Relaxed structures from a DFT study of cleavage through a sheet of Ge on Rh sites in the (111) plane of Rh (Fm-3m); 4.0 Ge per nm² or 1 per 4 primitive cells of the plane, neutral cell, cut between atomic planes 2.19 Å apart

They can include metastable forms, forms that only their symmetry keeps from distorting, and reference structures, such as a clean host or a free molecule. Many lattices were held, and may come from another functional. Learned potentials proposed many of the starting structures, and made any amorphous part.

A slab (1 Ge and 27 Rh atoms), relaxed in r2SCAN with the first 4 atoms held:
28
Lattice="5.3743 0 0 2.6871 4.6543 0 0 0 25.7" pbc="T T F"
Rh 1.344 0.776 12.832
Rh 4.031 0.776 12.832
Rh 2.687 3.103 12.832
Rh 5.374 3.103 12.832
Rh 1.344 0.776 6.297
Rh 4.031 0.772 6.3
Rh 2.684 3.105 6.3
Rh 5.378 3.105 6.3
Rh 2.689 1.553 8.442
Rh 5.372 1.553 8.442
Rh 4.031 3.876 8.442
Rh 6.718 3.878 8.443
Rh 0.001 0 10.621
Rh 2.686 0 10.621
Rh 1.343 2.326 10.621
Rh 4.031 2.327 10.631
Rh 2.686 1.551 15.045
Rh 5.375 1.551 15.045
Rh 4.031 3.88 15.045
Rh 6.718 3.878 14.995
Rh 0.008 0.002 17.235
Rh 2.681 0.006 17.235
Rh 1.341 2.319 17.235
Rh 4.031 2.327 17.214
Ge 1.344 0.776 19.44
Rh 4.048 0.781 19.376
Rh 2.683 3.085 19.376
Rh 5.361 3.115 19.376

A periodic cell of the crystal with a sheet of the guest (GeRh27), relaxed in r2SCAN:
{"group": "R-3m", "cell": {"a": 5.374, "c": 46.166}, "sites": [["Ge", "3a", 0, 0, 0], ["Rh", "6c", 0, 0, 0.1428], ["Rh", "6c", 0, 0, 0.2856], ["Rh", "6c", 0, 0, 0.4289], ["Rh", "9e", 0, 0.5, 0], ["Rh", "18h", 0.0001, 0.5001, 0.5715], ["Rh", "18h", 0.0001, 0.5001, 0.1428], ["Rh", "18h", 0.0003, 0.5001, 0.2859]]}
